Relaxed point defects in MgHg2Se2S (Cmc21)

Each is one defect in a periodic cell, named by the atoms that it adds and removes. Nearby atoms may have rearranged, and its site needn't be the most stable one. Unless it was free, the lattice is the bulk crystal's, which may come from another functional.

Hg in place of one S atom (Hg17Mg8S7Se16, charge -2), relaxed in r2SCAN+rVV10:
48
Lattice="0 -7.3037 6.915 0 -7.3037 -6.915 12.6892 0 0" pbc="T T T"
Hg 0.068 -6.174 -5.627
Se 4.34 -5.906 -4.377
Se 8.355 -5.926 -4.396
Se 1.936 -9.437 -4.302
Se 10.755 -9.421 -4.305
Hg 4.374 -8.426 -3.683
Hg 8.316 -8.437 -3.664
Mg 6.357 -4.685 -3.508
Hg 1.7 -6.004 -3.155
Hg 11.016 -5.937 -3.239
Mg -0.001 -8.125 -3.094
Se 2.135 -12.099 -1.099
Se 10.528 -12.117 -1.124
S 6.342 -4.715 -1.053
S 6.337 -11.955 -1.047
Se 4.314 -8.524 -0.957
Se 8.39 -8.549 -0.947
Se 4.363 -1.183 -0.933
Se 8.341 -1.218 -0.934
S 12.67 -8.332 -0.661
Se 10.687 -4.79 -0.62
Se 1.98 -4.736 -0.596
Hg 4.244 -5.97 -0.206
Hg 8.407 -6.004 -0.191
Hg 4.325 -13.261 -0.068
Hg 8.344 -13.301 -0.092
Hg 10.643 -2.21 -0.077
Hg 2.064 -2.148 -0.066
Mg 6.344 -9.76 0.006
Hg 2.094 -9.643 0.049
Mg 6.342 -2.525 -0.009
Hg 10.604 -9.711 0.075
Mg 0 -6.079 0.336
S 6.345 -9.764 2.436
S 6.344 -2.605 2.426
Se 4.377 -6.148 2.507
Se 8.326 -6.145 2.518
Se 2.024 -10.12 2.623
Se 10.676 -10.126 2.656
S 0.005 -6.217 2.793
Hg 2.336 -4.65 3.138
Hg 10.386 -4.646 3.095
Mg 0.009 -8.673 3.212
Hg 4.099 -8.715 3.29
Hg 8.591 -8.715 3.281
Mg 6.345 -4.819 3.457
Mg 12.68 -6.125 5.415
S 12.687 -8.527 5.647

Hg in place of one S atom (Hg17Mg8S7Se16, charge -1, atomic moments summing to 0.6 μB), loosely relaxed in r2SCAN+rVV10:
48
Lattice="0 -7.3037 6.915 0 -7.3037 -6.915 12.6892 0 0" pbc="T T T"
Hg 0.542 -6.458 -5.727
Se 1.904 -9.407 -4.335
Se 10.721 -9.421 -4.267
Se 4.244 -5.932 -4.298
Se 8.423 -5.932 -4.306
Hg 4.353 -8.468 -3.71
Hg 8.266 -8.444 -3.678
Mg 6.34 -4.734 -3.475
Hg 11.203 -5.615 -3.396
Mg 12.658 -8.027 -3.198
Hg 1.553 -5.41 -3.192
Se 2.114 -12.136 -1.106
Se 10.615 -12.196 -0.989
S 6.331 -12.019 -0.986
Se 4.331 -8.585 -0.975
Se 8.336 -8.571 -0.953
S 6.347 -4.744 -1.029
Se 4.336 -1.201 -0.898
Se 8.309 -1.214 -0.905
S 12.683 -8.284 -0.767
Se 10.656 -4.809 -0.634
Se 2.03 -4.809 -0.528
Hg 4.319 -6.061 -0.2
Hg 8.416 -6.04 -0.161
Hg 2.076 -9.631 -0.053
Hg 2.014 -2.16 -0.118
Hg 4.305 -13.281 0.001
Hg 8.357 -13.309 -0.005
Hg 10.591 -9.648 -0.049
Mg 6.323 -2.556 0.005
Hg 10.579 -2.24 -0.014
Mg 6.335 -9.819 0.052
Mg 12.651 -6.078 0.341
S 6.32 -2.636 2.449
Se 10.629 -10.104 2.544
S 6.343 -9.806 2.479
Se 4.368 -6.13 2.507
Se 8.322 -6.136 2.55
Se 2.053 -10.035 2.553
S 12.681 -6.223 2.784
Mg 12.657 -8.687 3.148
Hg 2.359 -4.592 3.162
Hg 4.157 -8.671 3.322
Hg 8.571 -8.701 3.325
Hg 10.328 -4.624 3.27
Mg 6.338 -4.836 3.509
Mg 0.005 -6.23 5.303
S 12.617 -8.652 5.581

Hg in place of one Se atom (Hg17Mg8S8Se15, charge -2), relaxed in r2SCAN+rVV10:
48
Lattice="0 -7.3037 6.915 0 -7.3037 -6.915 12.6892 0 0" pbc="T T T"
S 12.659 -6.241 -4.595
Se 10.66 -9.696 -4.507
Se 4.275 -5.957 -4.371
Se 8.403 -5.987 -4.425
Se 2.088 -9.622 -4.171
Hg 8.398 -8.553 -3.714
Hg 10.771 -4.939 -3.623
Hg 4.438 -8.442 -3.502
Mg 12.632 -8.389 -3.513
Mg 6.341 -4.78 -3.469
Hg 2.116 -6.067 -2.494
Hg 0.81 -3.52 -1.767
Se 10.655 -12.115 -1.063
S 6.335 -12.022 -1.029
Se 8.317 -8.556 -1.005
S 12.639 -8.343 -1.048
S 6.29 -4.747 -1.047
Se 10.606 -4.882 -0.938
Se 4.172 -1.338 -0.852
Se 8.293 -1.225 -0.945
Se 2.062 -12.185 -0.819
Se 4.4 -8.486 -0.817
Mg 0.21 -5.994 -0.319
Hg 10.688 -2.233 -0.299
Hg 8.435 -13.279 -0.2
Hg 2.083 -9.583 -0.155
Hg 10.604 -9.606 -0.168
Hg 8.3 -6.005 -0.198
Hg 3.886 -5.84 -0.168
Hg 4.361 -13.451 -0.095
Mg 12.641 -13.422 -0.069
Mg 6.278 -2.533 -0.062
Mg 6.358 -9.851 0.046
Hg 2.669 -3.433 0.348
S 0.166 -6.01 2.158
S 6.335 -2.585 2.4
S 6.262 -9.86 2.462
Se 1.869 -9.841 2.514
Se 10.621 -9.651 2.49
Se 8.384 -6.041 2.502
Se 4.371 -6.159 2.61
Hg 10.732 -4.965 3.147
Mg 12.681 -8.217 3.164
Hg 8.31 -8.599 3.289
Hg 4.032 -8.679 3.396
Hg 2.204 -4.9 3.485
Mg 6.344 -4.788 3.455
S 12.512 -8.139 5.582

Hg in place of one Se atom (Hg17Mg8S8Se15, charge -1, atomic moments summing to 0.6 μB), relaxed in r2SCAN+rVV10:
48
Lattice="0 -7.3037 6.915 0 -7.3037 -6.915 12.6892 0 0" pbc="T T T"
S 0.033 -6.215 -4.51
Se 8.4 -6.031 -4.469
Se 10.657 -9.705 -4.436
Se 4.4 -6.062 -4.395
Se 2.028 -9.716 -4.274
Hg 8.378 -8.562 -3.665
Hg 4.337 -8.601 -3.614
Hg 10.702 -5.002 -3.592
Mg 12.652 -8.398 -3.515
Mg 6.413 -4.742 -3.502
Hg 2.221 -5.049 -3.226
Hg 0.593 -3.777 -1.311
S 0.045 -8.315 -1.068
S 6.342 -4.699 -1.1
Se 10.713 -12.191 -0.992
S 6.251 -11.974 -1.033
Se 8.385 -8.63 -0.973
Se 8.308 -1.149 -0.993
Se 4.332 -8.387 -0.939
Se 10.411 -4.888 -0.906
Se 4.245 -1.329 -0.852
Se 2.011 -12.169 -0.833
Hg 3.863 -5.796 -0.513
Hg 8.373 -13.188 -0.246
Hg 10.719 -9.661 -0.162
Hg 10.575 -2.203 -0.197
Hg 4.27 -13.407 -0.143
Hg 2.134 -9.59 -0.084
Hg 8.152 -6.13 -0.14
Mg 12.477 -6.145 -0.051
Mg 6.365 -2.515 -0.064
Mg -0.001 -13.534 -0.01
Mg 6.301 -9.766 -0.008
Hg 2.901 -3.451 0.333
S 0.102 -6.115 2.338
S 6.29 -9.843 2.408
S 6.355 -2.599 2.392
Se 1.998 -9.739 2.541
Se 10.679 -9.71 2.506
Se 4.371 -6.122 2.451
Se 8.363 -6.049 2.536
Hg 8.374 -8.624 3.233
Hg 10.686 -4.972 3.23
Mg 12.687 -8.321 3.345
Hg 4.211 -8.55 3.416
Hg 2.258 -4.976 3.471
Mg 6.3 -4.803 3.452
S 12.658 -8.36 5.765

One Hg vacancy (Hg31Mg16S16Se32, charge -2), relaxed in r2SCAN+rVV10:
95
Lattice="0 -14.6075 0 -12.6892 -7.3037 0 0 -7.3037 -13.83" pbc="T T T"
Mg -12.661 -28.093 -13.808
Hg -10.682 -24.244 -13.736
Hg -8.403 -13.281 -13.723
S -12.683 -20.856 -11.411
S -6.369 -17.191 -11.415
S -12.514 -13.51 -11.423
S -6.395 -9.867 -11.403
Se -8.352 -20.732 -11.274
Se -4.292 -20.63 -11.257
Se -10.601 -16.982 -11.254
Se -2.016 -17.046 -11.268
Se -4.356 -13.368 -11.29
Se -2.033 -9.715 -11.266
Se -10.732 -24.652 -11.188
Se -8.638 -13.179 -11.154
Hg -1.833 -19.679 -10.602
Hg -10.622 -19.53 -10.571
Hg -8.266 -15.652 -10.574
Hg -4.369 -8.592 -10.551
Hg -8.627 -23.316 -10.541
Hg -4.297 -15.933 -10.526
Hg -2.047 -12.277 -10.515
Mg -12.6 -23.097 -10.415
Mg -6.357 -19.392 -10.37
Mg -12.667 -15.674 -10.433
Mg -6.445 -12.112 -10.414
Se -10.717 -12.219 -8.189
S -12.63 -22.998 -7.961
S -12.688 -15.671 -7.969
S -6.409 -12.057 -7.953
Se -10.685 -19.502 -7.873
Se -2.016 -19.512 -7.879
S -6.352 -19.349 -7.935
Se -8.316 -15.836 -7.851
Se -4.325 -8.562 -7.853
Se -8.392 -23.191 -7.842
Se -4.316 -15.862 -7.838
Se -2.042 -12.224 -7.833
Hg -8.423 -20.661 -7.098
Hg -4.276 -20.615 -7.074
Hg -1.99 -16.958 -7.136
Hg -10.598 -16.933 -7.147
Hg -8.629 -13.252 -7.09
Hg -4.378 -13.298 -7.088
Hg -10.635 -9.899 -7.058
Hg -2.021 -9.655 -7.094
Mg -12.608 -13.42 -6.975
Mg -12.688 -20.804 -6.936
Mg -6.341 -17.142 -6.905
Mg -6.357 -9.844 -6.945
S -12.683 -20.837 -4.5
S -6.347 -17.181 -4.467
S -12.654 -13.517 -4.517
S -6.344 -9.881 -4.495
Se -8.36 -20.66 -4.416
Se -10.681 -17.039 -4.45
Se -2.021 -17.021 -4.422
Se -8.357 -13.377 -4.408
Se -4.32 -13.366 -4.394
Se -10.66 -9.717 -4.381
Se -2.012 -9.712 -4.403
Se -4.318 -6.061 -4.385
Hg -8.443 -15.921 -3.588
Hg -4.286 -15.911 -3.584
Hg -2.036 -12.259 -3.588
Hg -8.389 -8.581 -3.578
Hg -4.292 -8.612 -3.592
Hg -2.018 -4.956 -3.61
Hg -10.63 -19.564 -3.537
Mg -6.35 -19.396 -3.455
Mg -12.667 -15.733 -3.494
Mg -0.004 -15.745 -3.479
Hg -10.605 -12.254 -3.547
Mg -6.345 -12.092 -3.472
S -12.671 -15.687 -1.057
S -6.349 -12.045 -1.035
S -12.687 -8.392 -1.046
S -6.374 -4.743 -1.025
Se -10.653 -19.48 -0.925
Se -8.409 -15.878 -0.923
Se -4.328 -15.848 -0.911
Se -10.663 -12.181 -0.886
Se -2.014 -12.201 -0.922
Se -4.312 -8.558 -0.919
Se -8.357 -8.495 -0.915
Se -2.029 -4.892 -0.929
Hg -8.386 -13.345 -0.112
Hg -4.292 -13.297 -0.086
Hg -10.623 -9.615 -0.072
Hg -2.009 -9.647 -0.093
Hg -4.327 -5.998 -0.136
Hg -2.031 -2.34 -0.097
Mg -6.363 -17.137 -0.005
Mg -6.361 -9.828 -0.023
Mg -0.007 -6.186 -0.018

One Mg vacancy (Hg32Mg15S16Se32, charge -2), relaxed in r2SCAN+rVV10:
95
Lattice="0 -14.6075 0 -12.6892 -7.3037 0 0 -7.3037 -13.83" pbc="T T T"
S -0.003 -6.282 -11.57
S -6.365 -17.182 -11.414
Se -10.682 -17.003 -11.375
S -0.004 -13.532 -11.427
S -6.33 -9.878 -11.413
Se -2.014 -9.701 -11.376
Se -10.694 -24.366 -11.341
Se -8.355 -20.707 -11.284
Se -4.33 -20.603 -11.333
Se -2.002 -17.063 -11.342
Se -4.344 -13.403 -11.285
Se -8.367 -13.3 -11.336
Hg -1.915 -19.67 -10.581
Hg -10.63 -19.526 -10.588
Hg -8.428 -15.837 -10.616
Hg -10.78 -12.367 -10.582
Hg -2.069 -12.223 -10.589
Hg -4.266 -8.535 -10.614
Hg -8.444 -23.297 -10.542
Hg -4.251 -15.993 -10.544
Mg -6.354 -19.384 -10.374
Mg -0.003 -15.752 -10.414
Mg -6.343 -12.08 -10.374
Mg -0.004 -8.389 -10.413
S -0.003 -15.688 -7.968
S -0.004 -8.371 -7.958
Se -8.358 -23.137 -7.86
Se -10.681 -19.481 -7.895
Se -2.024 -19.491 -7.873
S -6.349 -19.337 -7.937
Se -8.361 -15.849 -7.9
Se -4.338 -15.832 -7.862
Se -10.672 -12.186 -7.874
Se -2.016 -12.18 -7.896
S -6.348 -12.033 -7.937
Se -4.335 -8.544 -7.898
Hg -10.63 -24.258 -7.052
Hg -4.276 -20.619 -7.066
Hg -2.067 -16.954 -7.054
Hg -10.632 -16.937 -7.054
Hg -8.422 -13.317 -7.069
Hg -2.065 -9.636 -7.056
Hg -8.43 -20.587 -7.047
Mg -0.004 -13.469 -6.952
Hg -4.268 -13.283 -7.046
Mg -6.351 -17.119 -6.935
Mg -6.345 -9.816 -6.934
Mg -0.004 -6.155 -6.933
S -6.345 -17.177 -4.501
S -0.003 -13.521 -4.535
S -6.35 -9.873 -4.5
S -0.003 -6.22 -4.494
Se -8.395 -20.665 -4.386
Se -10.68 -17.061 -4.392
Se -2.045 -17.025 -4.389
Se -8.366 -13.386 -4.392
Se -4.301 -13.361 -4.385
Se -2.015 -9.761 -4.393
Se -10.651 -9.72 -4.386
Se -4.331 -6.084 -4.39
Hg -8.419 -15.94 -3.58
Hg -10.636 -12.267 -3.554
Hg -4.274 -8.64 -3.58
Hg -2.061 -4.964 -3.555
Mg -6.356 -19.395 -3.496
Hg -4.315 -15.901 -3.52
Mg -0.004 -15.727 -3.485
Mg -6.34 -12.091 -3.496
Hg -8.38 -8.597 -3.518
Mg -0.003 -8.438 -3.483
Hg -10.67 -19.601 -3.414
Hg -2.025 -12.3 -3.41
S -6.355 -12.037 -1.057
S -0.003 -8.393 -1.053
S -6.343 -4.732 -1.057
S -0.005 -0.898 -1.088
Se -8.394 -15.867 -0.914
Se -4.341 -15.796 -0.879
Se -10.661 -12.163 -0.898
Se -4.3 -8.565 -0.914
Se -8.355 -8.493 -0.878
Se -2.038 -4.863 -0.898
Se -10.92 -19.661 -0.825
Se -1.778 -12.361 -0.821
Hg -2.03 -9.834 -0.251
Hg -10.766 -9.514 -0.278
Hg -1.933 -2.215 -0.281
Hg -10.661 -17.136 -0.249
Hg -4.178 -13.133 -0.227
Hg -8.522 -5.829 -0.233
Hg -8.392 -13.314 -0.121
Hg -4.308 -6.013 -0.123
Mg -6.343 -17.132 -0.023
Mg -6.352 -9.829 -0.024
Mg -0.004 -6.19 -0.039
